Relaxed surfaces of SnS (Cmcm)

Miller indices refer to the conventional cell with roughly a = 4.1 Å, b = 11.8 Å, c = 4.1 Å. A slab's termination, or an adsorbate's site, needn't be the most stable one. Unless it was free, the lattice is the bulk crystal's, which may come from another functional.

A (010) slab (6 S and 6 Sn atoms), relaxed in r2SCAN+rVV10 with the first 4 atoms held:
12
Lattice="4.0143 0 0 0 4.0069 0 0 0 28.3975" pbc="T T F"
Sn 3.011 2.003 12.758
S 1.004 0 13.081
S 3.011 2.003 15.317
Sn 1.004 0 15.639
Sn 3.011 0 6.893
S 1.004 2.003 7.304
S 3.011 0 9.464
Sn 1.004 2.003 9.871
Sn 3.011 0 18.526
S 1.004 2.003 18.934
S 3.011 0 21.094
Sn 1.004 2.003 21.504

A (010) slab (8 S and 8 Sn atoms), relaxed in r2SCAN+rVV10 with the first 4 atoms held:
16
Lattice="4.0143 0 0 0 4.0069 0 0 0 34.0156" pbc="T T F"
S 3.011 2.003 15.317
Sn 1.004 0 15.639
Sn 3.011 0 18.376
S 1.004 2.003 18.699
Sn 3.011 0 6.859
S 1.004 2.003 7.271
S 3.011 0 9.43
Sn 1.004 2.003 9.839
Sn 3.011 2.003 12.722
S 1.004 0 13.054
S 3.011 0 20.961
Sn 1.004 2.003 21.294
Sn 3.011 2.003 24.177
S 1.004 0 24.585
S 3.011 2.003 26.744
Sn 1.004 0 27.156
